Relaxed structures from a DFT study of O on As's site at the As core of the 90° Shockley partial in GaAs (F-43m)

They can include metastable forms and reference structures, such as a clean host or a free molecule. Learned potentials proposed many of the starting structures, and made any amorphous part.

The defect in the dipole's cell (As287Ga288O, charge +1), relaxed in r2SCAN:
576
Lattice="19.6274 -19.6999 0.0151 21.968 19.6999 -0.0305 0 0 16.0337" pbc="T T T"
Ga 22.72 -16.001 0.009
As 15.681 -13.535 0.009
As 22.621 -13.543 0.007
Ga 18.003 -12.712 0.011
As 10.99 -10.251 0.018
As 17.972 -10.252 0.007
Ga 20.293 -9.434 0.005
As 20.328 -6.974 0.006
As 27.199 -6.985 -0.001
Ga 29.503 -6.2 0.017
Ga 8.62 -6.105 0.015
Ga 15.713 -6.138 0
Ga 22.644 -6.149 0.002
As 8.511 -3.653 0.015
As 22.765 -3.686 0.001
As 29.56 -3.741 0.011
Ga 3.806 -2.872 0.009
Ga 18.196 -2.864 0.001
Ga 25.082 -2.85 -0.007
As 18.536 -0.417 0.001
Ga 1.101 0.408 0.02
As 35.445 2.821 0.002
As 21.136 2.89 -0.002
Ga 16.63 3.737 -0.002
Ga 37.757 3.706 -0.013
Ga 23.44 3.786 0.035
As 30.605 6.107 0.029
As 16.677 6.17 0.002
Ga 18.958 6.971 -0.006
Ga 25.899 6.964 0.021
Ga 32.945 6.959 -0.002
As 19.009 9.408 0.037
Ga 14.416 10.201 0.02
Ga 28.328 10.281 0.006
As 28.265 12.738 -0.013
Ga 16.682 13.456 -0.003
As 23.468 15.985 -0.021
Ga 18.847 16.784 -0.023
As 3.441 -0.424 0.076
Ga 7.907 0.398 0.056
Ga 30.587 3.62 0.086
As 23.528 6.287 0.062
As 14.399 12.639 0.068
As 21.313 12.596 0.067
Ga 31.87 -3.018 0.216
Ga 13.885 0.611 0.269
Ga 21.341 10.092 0.275
As 32.429 -0.628 0.725
Ga 11.642 0.606 1.302
As 34.723 -0.621 1.741
Ga 12.195 -6.044 1.942
As 12.25 -3.563 1.851
As 28.79 -0.47 1.948
Ga 24.32 0.446 1.932
As 10.963 2.926 1.894
Ga 8.697 7.01 1.944
As 16.98 -16.825 2.011
Ga 19.285 -15.991 2.015
As 19.17 -13.538 2.012
As 26.04 -13.508 1.988
Ga 14.476 -12.745 2.016
Ga 21.475 -12.717 2.009
As 14.472 -10.262 2.009
As 21.441 -10.261 2.007
As 28.302 -10.258 1.988
Ga 30.61 -9.51 2.001
Ga 9.843 -9.38 2.029
Ga 16.808 -9.433 2.014
Ga 23.742 -9.432 2.006
As 30.601 -7.082 2.007
As 16.846 -6.964 2.018
As 23.77 -6.978 2.005
As 9.843 -6.891 2.016
Ga 19.183 -6.151 2.011
Ga 26.073 -6.168 2.001
As 5.029 -3.657 2.026
As 19.31 -3.689 2.016
As 26.164 -3.707 1.998
Ga 35.103 -3.04 2.007
Ga 21.645 -2.852 2.001
Ga 28.469 -2.929 2.012
Ga 14.695 -2.805 1.978
As 21.972 -0.4 1.984
Ga 17.506 0.419 2.031
Ga 39.269 0.421 1.97
As 4.234 2.865 1.998
As 17.719 2.882 2.004
As 24.631 2.904 1.986
Ga 34.157 3.572 2.008
Ga 20.025 3.717 2.003
Ga 27.01 3.672 1.998
Ga 6.488 3.75 1.959
Ga 13.204 3.813 1.968
As 27.097 6.143 2.001
As 34.103 6.073 1.995
As 13.253 6.232 2.001
As 20.097 6.19 2.003
Ga 29.45 6.945 2.042
Ga 15.553 6.974 2.01
Ga 22.297 7.287 2.002
O 21.993 9.277 2
As 15.547 9.41 2.026
As 29.485 9.435 2.015
Ga 17.823 10.227 2.008
Ga 25.209 10.433 2.001
As 17.831 12.676 2.007
As 24.767 12.789 1.995
Ga 20.117 13.518 1.995
Ga 27.133 13.594 2.001
As 20.002 15.965 1.983
Ga 22.278 16.808 1.98
As 21.955 19.263 1.985
Ga 32.885 -6.306 2.115
Ga 7.36 -2.786 2.063
As 15.215 -0.394 2.06
Ga 4.643 0.417 2.064
As 31.708 2.773 2.138
As 32.852 -3.874 2.24
As 7.029 -0.337 2.202
Ga 31.035 0.398 2.454
As 11.755 -0.36 3.633
Ga 21.331 10.082 3.725
Ga 11.204 -2.747 3.913
As 38.075 -0.442 3.914
Ga 27.645 0.411 3.902
Ga 35.692 0.408 3.879
Ga 9.853 3.8 3.923
As 9.837 6.232 3.942
As 23.542 6.29 3.936
As 21.303 12.585 3.922
As 20.437 -16.831 4.018
Ga 22.729 -15.999 4.02
As 15.677 -13.547 4.015
As 22.616 -13.548 4.014
Ga 18.001 -12.721 4.014
Ga 24.907 -12.723 4.007
As 10.991 -10.26 4.029
As 17.975 -10.262 4.013
As 24.864 -10.275 4.008
Ga 27.158 -9.476 3.998
Ga 13.316 -9.385 4.006
Ga 20.294 -9.441 4.011
As 20.331 -6.982 4.01
As 27.156 -7.04 4.006
As 13.332 -6.896 3.983
Ga 29.465 -6.333 4.012
Ga 22.643 -6.15 4.007
Ga 15.69 -6.107 4.02
Ga 8.699 -5.989 4.029
As 29.458 -3.917 4.001
As 36.234 -3.776 4.03
As 22.762 -3.692 4.002
As 15.784 -3.64 4.03
As 8.708 -3.486 4.032
Ga 3.781 -2.884 4.024
Ga 25.072 -2.863 3.998
Ga 18.166 -2.845 4.016
As 3.438 -0.431 4.017
As 25.344 -0.404 3.97
Ga 1.122 0.414 3.995
Ga 14.054 0.392 4.047
Ga 20.873 0.431 4.02
As 28.147 2.835 4.026
As 14.276 2.864 3.955
As 21.149 2.891 4.001
As 35.415 2.852 3.996
As 7.57 2.996 3.989
Ga 16.569 3.671 4.002
Ga 37.754 3.694 3.978
Ga 23.455 3.782 3.954
As 16.648 6.123 4.015
Ga 18.935 6.941 4.009
Ga 32.947 6.945 4.009
Ga 12.126 7.013 4.004
Ga 25.914 6.976 3.985
As 12.119 9.441 4.013
As 18.999 9.384 3.971
As 26.006 9.451 4.044
Ga 14.425 10.19 4.044
Ga 28.36 10.323 4.016
As 28.327 12.799 4.007
Ga 16.682 13.474 4.013
Ga 23.559 13.521 4.02
As 23.451 15.972 3.985
Ga 18.849 16.803 3.981
As 18.526 -0.399 4.074
Ga 30.57 3.611 4.134
As 30.6 6.099 4.075
As 14.417 12.619 4.079
Ga 31.667 -3.044 4.244
Ga 8.07 0.609 4.289
As 31.153 -0.638 4.771
Ga 10.309 0.598 5.327
As 28.849 -0.617 5.762
As 34.775 -0.487 5.927
Ga 39.248 0.411 5.927
As 10.936 2.923 5.905
As 22.459 9.427 5.88
As 16.957 -16.833 6.016
Ga 19.27 -16.002 6.02
As 19.16 -13.546 6.022
As 26.039 -13.505 6.025
Ga 14.512 -12.704 6.02
Ga 21.468 -12.726 6.02
As 21.433 -10.269 6.018
As 28.304 -10.258 6.004
As 14.489 -10.236 6.008
Ga 30.605 -9.484 6.034
Ga 9.833 -9.386 6.032
Ga 16.822 -9.424 6.015
Ga 23.734 -9.442 6.01
As 30.601 -7.054 6.04
As 16.86 -6.964 6.01
As 23.756 -6.99 6.013
As 9.838 -6.898 6.032
Ga 26.059 -6.195 6.012
Ga 19.193 -6.15 6.012
Ga 12.188 -6.048 6.009
As 5.003 -3.696 6.016
As 19.32 -3.693 6.008
As 26.125 -3.745 6.011
As 12.235 -3.563 6.006
Ga 28.425 -3.022 5.986
Ga 35.077 -2.951 6.017
Ga 21.654 -2.856 6.007
Ga 7.312 -2.806 6.015
As 21.988 -0.404 6.014
Ga 24.295 0.479 5.981
As 4.231 2.873 6.012
As 17.692 2.864 6.011
As 24.595 2.941 5.978
Ga 13.227 3.709 5.97
Ga 20.004 3.692 6.006
Ga 26.964 3.71 5.996
Ga 34.236 3.686 6.039
Ga 6.495 3.754 6.018
As 20.116 6.15 6.002
As 13.245 6.159 5.992
As 27.064 6.172 6.008
As 34.156 6.15 6.013
Ga 8.703 7.002 5.964
Ga 15.54 6.952 6.022
Ga 22.431 6.981 6.006
Ga 29.417 6.974 6.044
As 15.588 9.393 6.028
As 29.468 9.452 6.035
Ga 17.887 10.215 6.003
Ga 24.76 10.273 6.013
As 17.843 12.654 5.998
As 24.759 12.721 6.005
Ga 20.139 13.451 5.959
Ga 27.076 13.556 6.003
As 20.02 15.93 5.965
Ga 22.283 16.814 5.989
As 21.971 19.273 5.964
Ga 32.896 -6.294 6.094
Ga 14.647 -2.78 6.057
As 6.749 -0.401 6.094
Ga 4.468 0.41 6.054
Ga 17.325 0.418 6.072
As 32.865 -3.86 6.174
As 14.933 -0.331 6.197
As 31.906 2.824 6.154
Ga 32.55 0.44 6.463
As 10.198 -0.387 7.636
Ga 10.82 -2.772 7.913
As 25.495 -0.391 7.927
Ga 27.892 0.428 7.895
Ga 35.935 0.377 7.88
Ga 9.87 3.771 7.925
As 20.429 -16.832 8.026
Ga 22.72 -16 8.026
As 15.68 -13.537 8.028
As 22.621 -13.542 8.023
Ga 18.003 -12.713 8.028
Ga 24.902 -12.679 8.016
As 10.983 -10.252 8.042
As 17.972 -10.253 8.025
As 24.878 -10.234 8.017
Ga 13.32 -9.415 8.016
Ga 20.292 -9.434 8.022
Ga 27.181 -9.432 8.008
As 20.327 -6.974 8.022
As 27.2 -6.981 8.019
As 13.361 -6.943 7.991
Ga 29.505 -6.198 8.037
Ga 8.603 -6.11 8.035
Ga 15.711 -6.139 8.017
Ga 22.643 -6.146 8.018
As 36.231 -3.807 8
As 8.506 -3.656 8.034
As 15.836 -3.684 8.012
As 22.764 -3.683 8.016
As 29.561 -3.739 8.031
Ga 3.811 -2.863 8.033
Ga 18.194 -2.868 8.017
Ga 25.078 -2.841 8.004
As 38.231 -0.464 7.959
As 18.535 -0.423 8.017
Ga 1.103 0.409 8.036
Ga 20.852 0.426 8
As 35.445 2.816 8.02
As 7.627 2.879 7.998
As 21.136 2.876 8.011
As 28.175 2.869 7.979
As 14.356 2.998 8.007
Ga 16.637 3.746 8.016
Ga 23.461 3.719 8.008
Ga 37.756 3.704 8.005
As 30.595 6.11 8.046
As 9.835 6.205 7.962
As 16.705 6.181 8.021
As 23.572 6.173 8.016
Ga 12.132 6.977 7.994
Ga 18.998 6.981 8.011
Ga 25.901 6.98 8.019
Ga 32.938 6.958 8.016
As 12.141 9.409 8.001
As 19.029 9.427 8.012
As 25.935 9.44 8.012
Ga 14.441 10.199 8.038
Ga 21.319 10.26 7.956
Ga 28.265 10.269 8.029
As 21.289 12.707 7.997
As 28.251 12.73 8.013
Ga 16.694 13.454 8.004
Ga 23.584 13.547 8.009
As 23.475 15.997 7.994
Ga 18.86 16.762 7.981
As 3.445 -0.416 8.094
Ga 7.908 0.399 8.075
Ga 30.58 3.623 8.101
As 14.41 12.637 8.082
Ga 31.872 -3.018 8.235
Ga 13.888 0.615 8.285
As 32.431 -0.629 8.745
Ga 11.643 0.609 9.319
As 34.728 -0.625 9.759
As 12.245 -3.567 9.868
Ga 24.322 0.44 9.95
As 10.967 2.93 9.911
As 16.978 -16.832 10.027
Ga 19.283 -15.994 10.032
As 19.169 -13.541 10.029
As 26.042 -13.505 10.004
Ga 14.472 -12.747 10.033
Ga 21.475 -12.718 10.026
As 14.47 -10.264 10.026
As 21.44 -10.261 10.023
As 28.311 -10.255 10.005
Ga 30.623 -9.509 10.017
Ga 9.816 -9.384 10.047
Ga 16.806 -9.434 10.031
Ga 23.741 -9.43 10.023
As 30.61 -7.081 10.024
As 16.846 -6.966 10.035
As 23.769 -6.975 10.022
As 9.833 -6.894 10.033
Ga 19.182 -6.152 10.028
Ga 26.07 -6.158 10.018
Ga 12.186 -6.047 9.96
As 5.027 -3.667 10.043
As 19.309 -3.691 10.033
As 26.159 -3.694 10.014
Ga 35.112 -3.045 10.024
Ga 21.643 -2.853 10.018
Ga 28.466 -2.923 10.029
Ga 14.69 -2.809 9.995
As 28.784 -0.464 9.964
As 21.971 -0.403 10.001
Ga 17.5 0.409 10.048
Ga 39.269 0.411 9.986
As 4.236 2.87 10.015
As 17.713 2.867 10.02
As 24.629 2.887 10.003
Ga 34.154 3.569 10.024
Ga 20.013 3.698 10.02
Ga 27.001 3.677 10.014
Ga 6.49 3.754 9.976
Ga 13.209 3.818 9.985
As 27.081 6.148 10.017
As 34.098 6.071 10.012
As 13.267 6.236 10.018
As 20.121 6.153 10.019
Ga 8.698 7.013 9.961
Ga 15.571 6.979 10.026
Ga 22.423 6.996 10.019
As 15.591 9.414 10.042
As 29.455 9.436 10.031
As 22.461 9.451 10.018
Ga 17.881 10.235 10.024
Ga 24.775 10.273 10.018
As 17.835 12.679 10.023
As 24.764 12.732 10.012
Ga 20.118 13.507 10.013
Ga 27.081 13.576 10.018
As 20.011 15.959 10
Ga 22.286 16.812 9.997
As 21.957 19.265 10.001
Ga 32.897 -6.309 10.132
Ga 7.349 -2.788 10.08
As 15.211 -0.399 10.076
Ga 4.647 0.424 10.081
Ga 29.431 6.949 10.058
As 7.03 -0.337 10.219
As 31.701 2.776 10.154
As 32.859 -3.877 10.257
Ga 31.031 0.4 10.469
As 11.755 -0.36 11.649
Ga 11.199 -2.748 11.929
As 38.082 -0.456 11.935
Ga 27.641 0.416 11.922
Ga 35.698 0.403 11.898
Ga 9.855 3.802 11.939
As 20.437 -16.831 12.035
Ga 22.729 -15.998 12.037
As 15.676 -13.549 12.03
As 22.616 -13.547 12.031
Ga 18.001 -12.722 12.03
Ga 24.906 -12.721 12.023
As 10.984 -10.262 12.04
As 17.974 -10.262 12.029
As 24.865 -10.274 12.023
Ga 27.159 -9.473 12.011
Ga 13.31 -9.386 12.021
Ga 20.293 -9.441 12.028
As 20.331 -6.982 12.027
As 27.157 -7.036 12.019
As 13.33 -6.898 11.998
Ga 29.467 -6.332 12.026
Ga 15.688 -6.109 12.037
Ga 22.642 -6.148 12.024
Ga 8.681 -5.995 12.043
As 29.458 -3.915 12.015
As 22.761 -3.689 12.021
As 15.782 -3.643 12.046
As 8.703 -3.49 12.047
Ga 3.785 -2.875 12.033
Ga 25.07 -2.853 12.021
Ga 18.164 -2.849 12.034
As 3.442 -0.424 12.033
As 25.337 -0.392 12.002
Ga 1.124 0.415 12.012
Ga 20.87 0.424 12.039
As 28.138 2.84 12.046
As 35.415 2.848 12.011
As 14.281 2.867 11.972
As 21.149 2.876 12.021
As 7.571 2.998 12.005
Ga 16.575 3.678 12.017
Ga 23.475 3.714 12.014
Ga 37.753 3.692 11.993
As 16.675 6.133 12.029
As 9.84 6.234 11.956
As 23.586 6.175 12.015
Ga 32.939 6.944 12.026
Ga 12.13 7.015 12.017
Ga 18.974 6.951 12.025
Ga 25.915 6.992 12.019
As 12.137 9.442 12.028
As 19.017 9.403 12.03
As 25.957 9.461 12.022
Ga 28.293 10.31 12.026
As 21.279 12.693 12.027
As 28.311 12.79 12.014
Ga 16.694 13.472 12.039
Ga 23.573 13.536 12.008
As 23.457 15.985 12.004
Ga 18.861 16.783 12.01
As 36.239 -3.779 12.051
As 18.524 -0.406 12.091
Ga 14.054 0.394 12.063
As 30.589 6.101 12.091
Ga 14.451 10.188 12.059
Ga 21.307 10.245 12.076
As 14.428 12.617 12.099
Ga 30.563 3.614 12.152
Ga 31.669 -3.044 12.258
Ga 8.069 0.61 12.304
As 31.153 -0.638 12.786
Ga 10.308 0.599 13.342
As 28.849 -0.617 13.777
As 34.776 -0.486 13.944
Ga 39.249 0.412 13.944
As 10.936 2.923 13.921
As 16.957 -16.833 14.032
Ga 19.27 -16.002 14.036
As 19.16 -13.546 14.038
As 26.039 -13.505 14.041
Ga 14.512 -12.704 14.034
Ga 21.468 -12.726 14.036
As 21.433 -10.269 14.034
As 28.304 -10.258 14.015
As 14.489 -10.236 14.021
Ga 30.605 -9.484 14.042
Ga 9.832 -9.387 14.045
Ga 16.822 -9.424 14.031
Ga 23.734 -9.442 14.026
As 16.86 -6.964 14.026
As 23.756 -6.99 14.029
As 9.838 -6.898 14.042
Ga 26.059 -6.196 14.027
Ga 19.193 -6.15 14.03
Ga 12.187 -6.049 14.023
As 5.003 -3.696 14.03
As 19.32 -3.693 14.026
As 26.125 -3.746 14.028
As 12.234 -3.563 14.021
Ga 28.425 -3.022 14.001
Ga 35.077 -2.95 14.035
Ga 21.654 -2.856 14.028
Ga 7.312 -2.806 14.029
As 21.987 -0.404 14.037
Ga 24.294 0.478 14.03
As 4.231 2.873 14.03
As 17.692 2.863 14.027
Ga 13.227 3.709 13.985
Ga 20.004 3.692 14.019
Ga 26.963 3.709 14.024
Ga 6.495 3.754 14.034
As 20.117 6.15 14.032
As 13.245 6.159 14.005
As 27.063 6.172 14.038
As 34.156 6.15 14.026
Ga 8.703 7.002 13.978
Ga 15.54 6.952 14.028
Ga 22.431 6.98 14.019
As 29.466 9.451 14.028
Ga 17.886 10.216 14.035
Ga 24.758 10.273 14.013
As 17.843 12.654 14.038
As 24.759 12.722 14.009
Ga 27.076 13.556 14.008
As 20.019 15.93 14.028
Ga 22.283 16.815 14.006
As 21.971 19.273 13.981
As 30.601 -7.054 14.053
Ga 32.897 -6.293 14.108
Ga 14.647 -2.781 14.072
As 6.748 -0.401 14.11
Ga 4.467 0.41 14.072
Ga 17.325 0.417 14.087
As 24.594 2.94 14.055
Ga 34.235 3.686 14.053
Ga 29.416 6.973 14.071
As 15.588 9.394 14.065
As 22.457 9.427 14.149
Ga 20.14 13.451 14.061
As 32.864 -3.86 14.189
As 14.932 -0.332 14.214
As 31.906 2.824 14.168
Ga 32.549 0.441 14.476
As 10.198 -0.387 15.652
Ga 10.825 -2.769 15.929
Ga 27.898 0.423 15.914
Ga 35.931 0.384 15.898
Ga 9.868 3.769 15.941
As 20.428 -16.833 16.043
Ga 24.902 -12.68 16.033
As 24.877 -10.236 16.032
Ga 13.326 -9.413 16.03
Ga 27.18 -9.435 16.021
As 13.363 -6.941 16.006
As 36.225 -3.803 16.022
As 15.838 -3.681 16.028
As 25.503 -0.402 15.957
As 38.226 -0.45 15.98
Ga 20.854 0.432 16.02
As 7.625 2.877 16.015
As 28.183 2.864 15.998
As 14.35 2.993 16.023
As 9.832 6.203 15.977
Ga 12.128 6.976 16.007
As 12.123 9.407 16.017
As 25.978 9.431 15.992
Ga 23.568 13.532 15.997
